Relaxed structures: Al0.75Ga0.25As/Al0.0625Ga0.9375As on GaAs(001)

Each layer is strained to the substrate's lattice, and an alloy is one quasirandom cell.

A superlattice of the two layers (Al21As48Ga27), relaxed in r2SCAN:
96
Lattice="7.9917 0 0 0 7.9917 0 0 0 33.9761" pbc="T T T"
Al 0 0 0.714
Al 3.996 0 0.719
Al 0 3.996 0.712
Ga 3.996 3.996 0.713
As 1.998 0 2.133
As 5.994 0 2.133
As 1.995 3.996 2.134
As 5.996 3.996 2.134
Al 1.998 1.998 3.55
Al 5.994 1.998 3.55
Al 1.997 5.994 3.551
Al 5.994 5.994 3.55
As 0 1.999 4.965
As 3.996 1.998 4.964
As 3.996 5.994 4.965
As 7.99 5.993 4.968
Al 0.001 0.002 6.383
Ga 3.997 0.001 6.387
Al 0.001 3.994 6.382
Ga 3.997 3.995 6.387
As 1.996 0 7.805
As 1.995 3.997 7.803
As 5.997 3.999 7.802
As 5.996 7.988 7.803
Al 2 2 9.216
Ga 5.991 1.999 9.218
Al 2 5.993 9.22
Al 5.991 5.992 9.224
As 0.003 1.998 10.637
As 3.993 1.994 10.638
As 0 5.994 10.636
As 3.995 5.997 10.638
Al 7.99 0 12.054
Ga 3.997 3.995 12.054
Al 7.99 3.996 12.051
Al 3.998 7.991 12.06
As 1.997 0.001 13.473
As 5.995 0 13.475
As 1.995 3.995 13.473
As 5.996 3.996 13.474
Al 1.999 1.999 14.89
Al 5.993 1.999 14.891
Al 1.999 5.993 14.889
Al 5.993 5.993 14.89
As 0 1.997 16.304
As 3.996 1.998 16.304
As 0 5.995 16.303
As 3.996 5.994 16.304
Al 0 0 17.721
Ga 3.996 0 17.727
Ga 0 3.996 17.722
Ga 3.996 3.996 17.723
As 1.995 0 19.136
As 5.996 0 19.136
As 1.998 3.996 19.137
As 5.994 3.996 19.137
Ga 1.999 1.998 20.55
Ga 5.992 1.998 20.55
Ga 1.999 5.994 20.55
Ga 5.992 5.994 20.55
As 0 1.998 21.963
As 3.996 1.999 21.964
As 0 5.994 21.963
As 3.996 5.993 21.964
Ga 0 0 23.376
Ga 3.996 0 23.376
Ga 0 3.996 23.376
Ga 3.996 3.996 23.376
As 1.998 0 24.79
As 5.994 0 24.79
As 1.999 3.996 24.789
As 5.993 3.996 24.789
Ga 1.998 1.999 26.202
Ga 5.994 1.999 26.202
Ga 1.998 5.992 26.202
Ga 5.994 5.992 26.202
As 0 1.995 27.618
As 3.996 1.998 27.617
As 0 5.996 27.618
As 3.996 5.994 27.617
Al 0 0 29.032
Ga 3.996 0 29.033
Ga 0 3.996 29.026
Ga 3.996 3.996 29.03
As 1.997 0 30.445
As 5.994 0 30.444
As 1.997 3.996 30.442
As 5.994 3.996 30.442
Ga 1.999 2 31.859
Ga 5.992 2 31.859
Ga 1.999 5.992 31.859
Ga 5.992 5.992 31.859
As 0 1.998 33.278
As 3.996 1.996 33.277
As 0 5.994 33.277
As 3.996 5.995 33.277
